Relaxed surfaces of Mo15Se19 (P63/m)

Miller indices refer to the conventional cell with roughly a = 9.6 Å, c = 19.6 Å. A slab's termination, or an adsorbate's site, needn't be the most stable one. Unless it was free, the lattice is the bulk crystal's, which may come from another functional.

A (10-10) slab with H added as an adsorbate (1 H, 60 Mo and 76 Se atoms), relaxed in r2SCAN with the first 70 atoms held:
137
Lattice="9.6141 0 0 0 19.7732 0 0 0 33.8042" pbc="T T F"
Se 8.355 4.943 6.117
Se 1.731 2.827 6.266
Se 1.731 7.06 6.266
Mo 9.12 2.701 7.366
Mo 9.12 7.186 7.366
Mo 0.952 4.943 7.536
Se 6.738 2.796 8.381
Se 6.738 7.091 8.381
Se 9.607 0.654 8.666
Mo 8.161 4.943 8.705
Se 9.607 9.232 8.666
Se 3.616 1.017 8.774
Se 3.616 8.87 8.774
Mo 1.576 2.706 8.868
Mo 1.576 7.181 8.868
Se 6.511 10.809 9.02
Se 6.511 18.851 9.02
Se 3.036 4.943 9.062
Mo 8.799 2.657 10.006
Mo 8.799 7.23 10.006
Mo 4.248 10.951 10.109
Mo 4.248 18.709 10.109
Mo 5.807 1.176 10.278
Mo 0.777 4.943 10.261
Mo 5.807 8.711 10.278
Se 1.894 10.904 11.12
Se 1.894 18.756 11.12
Se 8.007 4.943 11.256
Mo 3.333 1.129 11.351
Mo 3.333 8.758 11.351
Se 4.794 13.036 11.373
Se 4.794 16.624 11.373
Se 1.284 2.807 11.492
Se 4.86 3.166 11.489
Se 4.86 6.721 11.489
Se 1.284 7.08 11.492
Se 8.418 12.719 11.503
Se 8.418 16.94 11.503
Mo 6.367 11.049 11.618
Mo 6.367 18.611 11.618
Se 7.828 0.958 11.797
Se 7.828 8.929 11.797
Se 1.705 14.83 11.771
Mo 3.952 11.045 12.712
Mo 3.952 18.614 12.712
Mo 8.959 14.83 12.845
Mo 5.466 1.186 12.935
Mo 5.466 8.701 12.935
Mo 0.922 12.529 13.004
Mo 0.922 17.131 13.004
Se 3.12 0.927 13.936
Se 3.12 8.96 13.936
Se 6.667 14.83 13.994
Mo 8.12 12.541 14.08
Mo 8.12 17.119 14.08
Se 0.05 10.521 14.235
Se 6.129 10.832 14.173
Se 6.129 18.828 14.173
Se 0.05 19.139 14.235
Mo 1.559 14.83 14.329
Se 3.486 4.943 14.387
Se 6.544 2.88 14.626
Se 6.544 7.007 14.626
Se 3.008 12.722 14.552
Se 3.008 16.937 14.552
Mo 8.783 14.83 15.505
Mo 0.642 12.541 15.639
Mo 0.642 17.119 15.639
Mo 4.165 2.654 15.665
Mo 4.165 7.232 15.665
Mo 5.639 4.944 15.797
Se 7.874 12.77 16.677
Se 7.879 16.893 16.681
Se 1.8 2.836 16.754
Se 1.793 7.047 16.753
Se 1.322 14.833 16.915
Mo 3.247 4.943 16.973
Se 4.76 0.634 17.072
Se 8.29 0.937 17.136
Se 8.27 8.96 17.15
Se 4.754 9.254 17.071
Mo 6.304 2.655 17.222
Mo 6.302 7.24 17.226
Se 7.754 4.945 17.308
Se 1.687 10.813 17.365
Se 1.689 18.846 17.37
Mo 3.885 2.642 18.3
Mo 3.879 7.244 18.296
Mo 8.956 11.086 18.374
Mo 8.962 18.581 18.378
Mo 5.461 4.943 18.456
Mo 0.861 1.161 18.59
Mo 0.843 8.725 18.588
Se 3.101 4.944 19.532
Se 6.602 18.816 19.525
Se 6.59 10.879 19.561
Mo 8.058 1.171 19.686
Mo 8.032 8.736 19.706
Se 6.003 2.836 19.801
Se 5.994 7.055 19.798
Se 9.572 13.057 19.799
Se 9.573 16.611 19.835
Se 0.013 3.154 19.925
Se 9.601 6.747 19.939
Mo 1.478 10.99 19.933
Se 3.508 12.711 19.92
Se 3.524 16.937 19.864
Mo 1.484 18.644 19.956
Se 6.452 14.848 20.139
Se 2.922 1.018 20.178
Se 2.907 8.855 20.176
Mo 8.667 11.064 21.043
Mo 8.639 18.618 21.039
Mo 0.57 1.069 21.193
Mo 0.559 8.838 21.197
Mo 4.086 14.837 21.186
Mo 5.64 17.143 21.345
Mo 5.66 12.591 21.427
Se 7.915 0.954 22.278
Se 7.887 8.974 22.278
Se 1.813 14.811 22.395
Se 1.198 10.896 22.54
Mo 3.313 12.605 22.487
Mo 3.263 17.083 22.486
Se 1.22 18.785 22.541
Mo 6.33 14.873 22.691
Se 4.827 19.149 22.672
Se 4.834 10.572 22.802
Se 7.798 12.74 22.967
Se 7.717 17.044 22.967
Mo 3.925 14.871 23.871
Mo 5.458 12.665 23.983
Mo 5.34 17.114 23.983
H 2.316 12.025 24.517
Se 3.104 17.001 25.087
Se 6.113 14.888 25.29
Se 3.273 12.806 25.373

A (10-10) slab with H added as an adsorbate (1 H, 60 Mo and 76 Se atoms), relaxed in r2SCAN with the first 70 atoms held:
137
Lattice="9.6141 0 0 0 19.7732 0 0 0 33.8042" pbc="T T F"
Se 8.355 4.943 6.117
Se 1.731 2.827 6.266
Se 1.731 7.06 6.266
Mo 9.12 2.701 7.366
Mo 9.12 7.186 7.366
Mo 0.952 4.943 7.536
Se 6.738 2.796 8.381
Se 6.738 7.091 8.381
Se 9.607 0.654 8.666
Mo 8.161 4.943 8.705
Se 9.607 9.232 8.666
Se 3.616 1.017 8.774
Se 3.616 8.87 8.774
Mo 1.576 2.706 8.868
Mo 1.576 7.181 8.868
Se 6.511 10.809 9.02
Se 6.511 18.851 9.02
Se 3.036 4.943 9.062
Mo 8.799 2.657 10.006
Mo 8.799 7.23 10.006
Mo 4.248 10.951 10.109
Mo 4.248 18.709 10.109
Mo 5.807 1.176 10.278
Mo 0.777 4.943 10.261
Mo 5.807 8.711 10.278
Se 1.894 10.904 11.12
Se 1.894 18.756 11.12
Se 8.007 4.943 11.256
Mo 3.333 1.129 11.351
Mo 3.333 8.758 11.351
Se 4.794 13.036 11.373
Se 4.794 16.624 11.373
Se 1.284 2.807 11.492
Se 4.86 3.166 11.489
Se 4.86 6.721 11.489
Se 1.284 7.08 11.492
Se 8.418 12.719 11.503
Se 8.418 16.94 11.503
Mo 6.367 11.049 11.618
Mo 6.367 18.611 11.618
Se 7.828 0.958 11.797
Se 7.828 8.929 11.797
Se 1.705 14.83 11.771
Mo 3.952 11.045 12.712
Mo 3.952 18.614 12.712
Mo 8.959 14.83 12.845
Mo 5.466 1.186 12.935
Mo 5.466 8.701 12.935
Mo 0.922 12.529 13.004
Mo 0.922 17.131 13.004
Se 3.12 0.927 13.936
Se 3.12 8.96 13.936
Se 6.667 14.83 13.994
Mo 8.12 12.541 14.08
Mo 8.12 17.119 14.08
Se 0.05 10.521 14.235
Se 6.129 10.832 14.173
Se 6.129 18.828 14.173
Se 0.05 19.139 14.235
Mo 1.559 14.83 14.329
Se 3.486 4.943 14.387
Se 6.544 2.88 14.626
Se 6.544 7.007 14.626
Se 3.008 12.722 14.552
Se 3.008 16.937 14.552
Mo 8.783 14.83 15.505
Mo 0.642 12.541 15.639
Mo 0.642 17.119 15.639
Mo 4.165 2.654 15.665
Mo 4.165 7.232 15.665
Mo 5.639 4.944 15.799
Se 7.872 12.768 16.672
Se 7.877 16.892 16.677
Se 1.803 2.835 16.758
Se 1.807 7.068 16.761
Se 1.322 14.832 16.916
Mo 3.253 4.944 16.981
Se 4.758 0.635 17.071
Se 8.296 0.944 17.136
Se 4.739 9.258 17.08
Mo 6.302 2.655 17.223
Mo 6.293 7.239 17.222
Se 8.292 8.922 17.161
Se 7.757 4.947 17.302
Se 1.676 10.814 17.366
Se 1.687 18.845 17.366
Mo 3.89 2.642 18.305
Mo 3.883 7.259 18.316
Mo 8.959 11.069 18.334
Mo 8.958 18.58 18.371
Mo 5.463 4.95 18.461
Mo 0.861 1.154 18.597
Mo 0.877 8.726 18.619
Se 3.109 4.936 19.544
Se 6.62 10.854 19.481
Se 6.598 18.809 19.509
Mo 8.058 1.154 19.691
Se 6.01 2.835 19.8
Se 9.545 6.694 19.83
Se 5.982 7.064 19.804
Mo 8.043 8.754 19.761
Se 3.524 12.681 19.804
Se 9.514 13.018 19.786
Se 9.565 16.597 19.811
Se 3.527 16.953 19.811
Se 0.019 3.136 19.947
Mo 1.468 10.995 19.962
Mo 1.479 18.633 19.951
Se 6.426 14.823 20.053
Se 2.918 1.01 20.187
Se 2.919 8.847 20.222
Mo 8.619 18.585 21.028
Mo 8.676 10.991 21.056
Mo 4.044 14.815 21.051
Mo 0.565 1.046 21.2
H 0.58 6.856 21.264
Mo 0.609 8.861 21.271
Mo 5.634 12.539 21.301
Mo 5.628 17.106 21.296
Se 1.783 14.813 22.242
Se 7.914 0.913 22.287
Se 7.943 8.84 22.313
Mo 3.254 12.585 22.422
Mo 3.238 17.055 22.434
Se 1.197 18.739 22.53
Se 4.839 10.529 22.622
Se 1.194 10.904 22.577
Mo 6.275 14.814 22.603
Se 4.819 19.106 22.637
Se 7.692 12.653 22.925
Se 7.687 16.97 22.923
Mo 3.866 14.815 23.769
Mo 5.315 12.573 23.935
Mo 5.305 17.059 23.94
Se 3.091 12.697 25.034
Se 3.08 16.931 25.037
Se 6.077 14.82 25.19

A (10-10) slab with S added as an adsorbate (60 Mo, 1 S and 76 Se atoms), relaxed in r2SCAN with the first 70 atoms held:
137
Lattice="9.6141 0 0 0 19.7732 0 0 0 33.8042" pbc="T T F"
Se 8.355 4.943 6.117
Se 1.731 2.827 6.266
Se 1.731 7.06 6.266
Mo 9.12 2.701 7.366
Mo 9.12 7.186 7.366
Mo 0.952 4.943 7.536
Se 6.738 2.796 8.381
Se 6.738 7.091 8.381
Se 9.607 0.654 8.666
Mo 8.161 4.943 8.705
Se 9.607 9.232 8.666
Se 3.616 1.017 8.774
Se 3.616 8.87 8.774
Mo 1.576 2.706 8.868
Mo 1.576 7.181 8.868
Se 6.511 10.809 9.02
Se 6.511 18.851 9.02
Se 3.036 4.943 9.062
Mo 8.799 2.657 10.006
Mo 8.799 7.23 10.006
Mo 4.248 10.951 10.109
Mo 4.248 18.709 10.109
Mo 5.807 1.176 10.278
Mo 0.777 4.943 10.261
Mo 5.807 8.711 10.278
Se 1.894 10.904 11.12
Se 1.894 18.756 11.12
Se 8.007 4.943 11.256
Mo 3.333 1.129 11.351
Mo 3.333 8.758 11.351
Se 4.794 13.036 11.373
Se 4.794 16.624 11.373
Se 1.284 2.807 11.492
Se 4.86 3.166 11.489
Se 4.86 6.721 11.489
Se 1.284 7.08 11.492
Se 8.418 12.719 11.503
Se 8.418 16.94 11.503
Mo 6.367 11.049 11.618
Mo 6.367 18.611 11.618
Se 7.828 0.958 11.797
Se 7.828 8.929 11.797
Se 1.705 14.83 11.771
Mo 3.952 11.045 12.712
Mo 3.952 18.614 12.712
Mo 8.959 14.83 12.845
Mo 5.466 1.186 12.935
Mo 5.466 8.701 12.935
Mo 0.922 12.529 13.004
Mo 0.922 17.131 13.004
Se 3.12 0.927 13.936
Se 3.12 8.96 13.936
Se 6.667 14.83 13.994
Mo 8.12 12.541 14.08
Mo 8.12 17.119 14.08
Se 0.05 10.521 14.235
Se 6.129 10.832 14.173
Se 6.129 18.828 14.173
Se 0.05 19.139 14.235
Mo 1.559 14.83 14.329
Se 3.486 4.943 14.387
Se 6.544 2.88 14.626
Se 6.544 7.007 14.626
Se 3.008 12.722 14.552
Se 3.008 16.937 14.552
Mo 8.783 14.83 15.505
Mo 0.642 12.541 15.639
Mo 0.642 17.119 15.639
Mo 4.165 2.654 15.665
Mo 4.165 7.232 15.665
Mo 5.643 4.948 15.794
Se 7.863 12.766 16.661
Se 7.874 16.888 16.676
Se 1.801 2.835 16.759
Se 1.813 7.09 16.756
Se 1.322 14.831 16.915
Mo 3.252 4.941 16.979
Se 4.758 0.636 17.071
Se 8.286 0.938 17.139
Se 8.307 8.923 17.116
Se 4.751 9.25 17.122
Mo 6.304 2.656 17.224
Mo 6.299 7.244 17.206
Se 7.762 4.948 17.305
Se 1.671 10.811 17.328
Se 1.677 18.853 17.355
Mo 3.891 2.644 18.304
Mo 3.871 7.228 18.322
Mo 8.968 11.086 18.31
Mo 8.946 18.575 18.371
Mo 5.473 4.956 18.459
Mo 0.852 1.152 18.597
Mo 0.855 8.722 18.589
Se 6.642 10.818 19.446
Se 3.117 4.941 19.546
Se 6.589 18.798 19.515
Mo 8.051 1.147 19.698
Mo 8.112 8.731 19.699
Se 9.576 13.029 19.74
Se 6.01 2.836 19.799
Se 6.028 7.067 19.792
Se 3.502 12.632 19.765
Se 9.56 16.583 19.8
Se 3.509 16.903 19.781
Se 0.078 6.721 19.873
Mo 1.478 10.95 19.943
Mo 1.473 18.613 19.934
Se 0.013 3.123 19.964
Se 6.408 14.79 20.002
Se 2.918 0.988 20.173
Se 2.84 8.804 20.244
Mo 8.725 10.995 20.988
Mo 4.033 14.762 21.027
Mo 8.623 18.571 21.023
Mo 0.569 1.015 21.2
Mo 5.648 12.491 21.243
Mo 5.605 17.054 21.272
Mo 0.667 8.367 21.649
Se 7.927 8.963 22.249
Se 1.78 14.712 22.233
Se 7.911 0.893 22.288
Mo 3.278 12.478 22.363
Mo 3.225 16.969 22.411
Se 1.227 10.746 22.495
Se 1.205 18.7 22.521
Se 4.87 10.456 22.562
Mo 6.276 14.77 22.557
Se 4.802 19.032 22.641
Se 7.736 12.635 22.838
Se 7.672 16.934 22.901
S 1.057 7.008 23.224
Mo 3.871 14.718 23.736
Mo 5.364 12.513 23.863
Mo 5.287 16.977 23.925
Se 3.125 12.557 24.963
Se 3.068 16.821 25.019
Se 6.087 14.732 25.147

A (10-10) slab with S added as an adsorbate (60 Mo, 1 S and 76 Se atoms), relaxed in r2SCAN with the first 70 atoms held:
137
Lattice="9.6141 0 0 0 19.7732 0 0 0 33.8042" pbc="T T F"
Se 8.355 4.943 6.117
Se 1.731 2.827 6.266
Se 1.731 7.06 6.266
Mo 9.12 2.701 7.366
Mo 9.12 7.186 7.366
Mo 0.952 4.943 7.536
Se 6.738 2.796 8.381
Se 6.738 7.091 8.381
Se 9.607 0.654 8.666
Mo 8.161 4.943 8.705
Se 9.607 9.232 8.666
Se 3.616 1.017 8.774
Se 3.616 8.87 8.774
Mo 1.576 2.706 8.868
Mo 1.576 7.181 8.868
Se 6.511 10.809 9.02
Se 6.511 18.851 9.02
Se 3.036 4.943 9.062
Mo 8.799 2.657 10.006
Mo 8.799 7.23 10.006
Mo 4.248 10.951 10.109
Mo 4.248 18.709 10.109
Mo 5.807 1.176 10.278
Mo 0.777 4.943 10.261
Mo 5.807 8.711 10.278
Se 1.894 10.904 11.12
Se 1.894 18.756 11.12
Se 8.007 4.943 11.256
Mo 3.333 1.129 11.351
Mo 3.333 8.758 11.351
Se 4.794 13.036 11.373
Se 4.794 16.624 11.373
Se 1.284 2.807 11.492
Se 4.86 3.166 11.489
Se 4.86 6.721 11.489
Se 1.284 7.08 11.492
Se 8.418 12.719 11.503
Se 8.418 16.94 11.503
Mo 6.367 11.049 11.618
Mo 6.367 18.611 11.618
Se 7.828 0.958 11.797
Se 7.828 8.929 11.797
Se 1.705 14.83 11.771
Mo 3.952 11.045 12.712
Mo 3.952 18.614 12.712
Mo 8.959 14.83 12.845
Mo 5.466 1.186 12.935
Mo 5.466 8.701 12.935
Mo 0.922 12.529 13.004
Mo 0.922 17.131 13.004
Se 3.12 0.927 13.936
Se 3.12 8.96 13.936
Se 6.667 14.83 13.994
Mo 8.12 12.541 14.08
Mo 8.12 17.119 14.08
Se 0.05 10.521 14.235
Se 6.129 10.832 14.173
Se 6.129 18.828 14.173
Se 0.05 19.139 14.235
Mo 1.559 14.83 14.329
Se 3.486 4.943 14.387
Se 6.544 2.88 14.626
Se 6.544 7.007 14.626
Se 3.008 12.722 14.552
Se 3.008 16.937 14.552
Mo 8.783 14.83 15.505
Mo 0.642 12.541 15.639
Mo 0.642 17.119 15.639
Mo 4.165 2.654 15.665
Mo 4.165 7.232 15.665
Mo 5.634 4.939 15.797
Se 1.809 2.831 16.731
Se 7.876 12.77 16.679
Se 7.876 16.902 16.677
Se 1.798 7.058 16.753
Se 1.324 14.833 16.915
Mo 3.235 4.953 16.973
Se 4.763 0.633 17.078
Se 8.317 0.977 17.143
Se 8.279 8.941 17.142
Se 4.75 9.247 17.077
Mo 6.292 2.643 17.217
Mo 6.291 7.226 17.23
Se 7.75 4.937 17.305
Se 1.664 18.885 17.339
Se 1.671 10.81 17.365
Mo 3.862 2.638 18.321
Mo 3.885 7.238 18.308
Mo 8.937 11.072 18.376
Mo 8.952 18.6 18.359
Mo 5.458 4.927 18.464
Mo 0.895 1.226 18.567
Mo 0.843 8.732 18.601
Se 3.098 4.917 19.535
Se 6.577 10.849 19.516
Se 6.622 18.854 19.491
Se 9.5 3.238 19.64
Mo 8.066 1.18 19.739
Mo 8.044 8.73 19.702
Se 9.569 16.584 19.73
Se 5.984 2.803 19.802
Se 5.999 7.041 19.808
Se 3.51 12.717 19.791
Se 9.546 13.058 19.818
Se 3.501 16.97 19.777
Mo 1.459 11.027 19.944
Mo 1.479 18.606 19.925
Se 0.011 6.757 19.962
Se 6.4 14.839 20.021
Se 2.924 0.942 20.133
Se 2.909 8.885 20.183
Mo 8.602 11.072 21.031
Mo 4.019 14.853 21.028
Mo 8.701 18.584 20.99
Mo 0.558 8.856 21.206
Mo 0.659 1.352 21.284
Mo 5.596 12.573 21.295
Mo 5.638 17.137 21.26
S 0.958 3.426 21.97
Se 1.761 14.913 22.227
Se 7.983 0.87 22.278
Se 7.903 8.976 22.295
Mo 3.211 12.661 22.424
Mo 3.235 17.168 22.375
Se 1.186 10.943 22.532
Se 1.228 18.915 22.484
Mo 6.257 14.854 22.573
Se 4.844 19.177 22.575
Se 4.786 10.595 22.661
Se 7.729 16.965 22.849
Se 7.657 12.695 22.929
Mo 3.849 14.914 23.739
Mo 5.268 12.651 23.942
Mo 5.355 17.119 23.861
Se 3.043 12.816 25.027
Se 3.113 17.07 24.965
Se 6.053 14.902 25.163

A (10-10) slab (60 Mo and 76 Se atoms), relaxed in r2SCAN with the first 70 atoms held:
136
Lattice="9.6141 0 0 0 19.7732 0 0 0 33.8042" pbc="T T F"
Se 8.355 4.943 6.117
Se 1.731 2.827 6.266
Se 1.731 7.06 6.266
Mo 9.12 2.701 7.366
Mo 9.12 7.186 7.366
Mo 0.952 4.943 7.536
Se 6.738 2.796 8.381
Se 6.738 7.091 8.381
Se 9.607 0.654 8.666
Mo 8.161 4.943 8.705
Se 9.607 9.232 8.666
Se 3.616 1.017 8.774
Se 3.616 8.87 8.774
Mo 1.576 2.706 8.868
Mo 1.576 7.181 8.868
Se 6.511 10.809 9.02
Se 6.511 18.851 9.02
Se 3.036 4.943 9.062
Mo 8.799 2.657 10.006
Mo 8.799 7.23 10.006
Mo 4.248 10.951 10.109
Mo 4.248 18.709 10.109
Mo 5.807 1.176 10.278
Mo 0.777 4.943 10.261
Mo 5.807 8.711 10.278
Se 1.894 10.904 11.12
Se 1.894 18.756 11.12
Se 8.007 4.943 11.256
Mo 3.333 1.129 11.351
Mo 3.333 8.758 11.351
Se 4.794 13.036 11.373
Se 4.794 16.624 11.373
Se 1.284 2.807 11.492
Se 4.86 3.166 11.489
Se 4.86 6.721 11.489
Se 1.284 7.08 11.492
Se 8.418 12.719 11.503
Se 8.418 16.94 11.503
Mo 6.367 11.049 11.618
Mo 6.367 18.611 11.618
Se 7.828 0.958 11.797
Se 7.828 8.929 11.797
Se 1.705 14.83 11.771
Mo 3.952 11.045 12.712
Mo 3.952 18.614 12.712
Mo 8.959 14.83 12.845
Mo 5.466 1.186 12.935
Mo 5.466 8.701 12.935
Mo 0.922 12.529 13.004
Mo 0.922 17.131 13.004
Se 3.12 0.927 13.936
Se 3.12 8.96 13.936
Se 6.667 14.83 13.994
Mo 8.12 12.541 14.08
Mo 8.12 17.119 14.08
Se 0.05 10.521 14.235
Se 6.129 10.832 14.173
Se 6.129 18.828 14.173
Se 0.05 19.139 14.235
Mo 1.559 14.83 14.329
Se 3.486 4.943 14.387
Se 6.544 2.88 14.626
Se 6.544 7.007 14.626
Se 3.008 12.722 14.552
Se 3.008 16.937 14.552
Mo 8.783 14.83 15.505
Mo 0.642 12.541 15.639
Mo 0.642 17.119 15.639
Mo 4.165 2.654 15.665
Mo 4.165 7.232 15.665
Mo 5.638 4.943 15.799
Se 7.878 12.767 16.678
Se 7.877 16.893 16.678
Se 1.8 2.835 16.754
Se 1.8 7.051 16.753
Se 1.32 14.83 16.917
Mo 3.248 4.943 16.976
Se 4.755 0.634 17.072
Se 8.292 0.947 17.132
Se 8.29 8.939 17.13
Se 4.754 9.252 17.072
Mo 6.299 2.655 17.224
Mo 6.299 7.231 17.225
Se 7.753 4.943 17.312
Se 1.685 10.815 17.37
Se 1.684 18.846 17.367
Mo 3.883 2.641 18.303
Mo 3.884 7.244 18.303
Mo 8.952 11.071 18.37
Mo 8.953 18.587 18.369
Mo 5.461 4.942 18.461
Mo 0.856 1.158 18.594
Mo 0.854 8.729 18.592
Se 3.101 4.942 19.534
Se 6.592 10.842 19.506
Se 6.592 18.814 19.505
Mo 8.054 1.16 19.688
Mo 8.052 8.723 19.685
Se 6.002 2.831 19.803
Se 6.001 7.053 19.804
Se 3.523 12.69 19.815
Se 9.56 13.051 19.814
Se 9.56 16.607 19.812
Se 3.523 16.967 19.812
Se 0.012 3.148 19.934
Se 0.012 6.737 19.931
Mo 1.471 11.015 19.955
Se 6.411 14.827 20.046
Mo 1.472 18.644 19.952
Se 2.911 1.018 20.188
Se 2.91 8.866 20.187
Mo 8.612 11.061 21.027
Mo 4.026 14.829 21.039
Mo 8.613 18.596 21.026
Mo 0.557 1.063 21.198
Mo 0.556 8.822 21.195
Mo 5.622 12.54 21.301
Mo 5.622 17.115 21.299
Se 1.768 14.83 22.238
Se 7.908 0.921 22.285
Se 7.907 8.961 22.283
Mo 3.227 12.589 22.438
Mo 3.23 17.066 22.437
Se 1.188 10.902 22.53
Se 1.189 18.753 22.529
Se 4.811 10.539 22.64
Mo 6.256 14.828 22.597
Se 4.814 19.117 22.638
Se 7.681 12.68 22.925
Se 7.683 16.975 22.922
Mo 3.85 14.829 23.765
Mo 5.298 12.588 23.939
Mo 5.301 17.069 23.937
Se 3.071 12.714 25.037
Se 3.075 16.946 25.037
Se 6.061 14.829 25.187
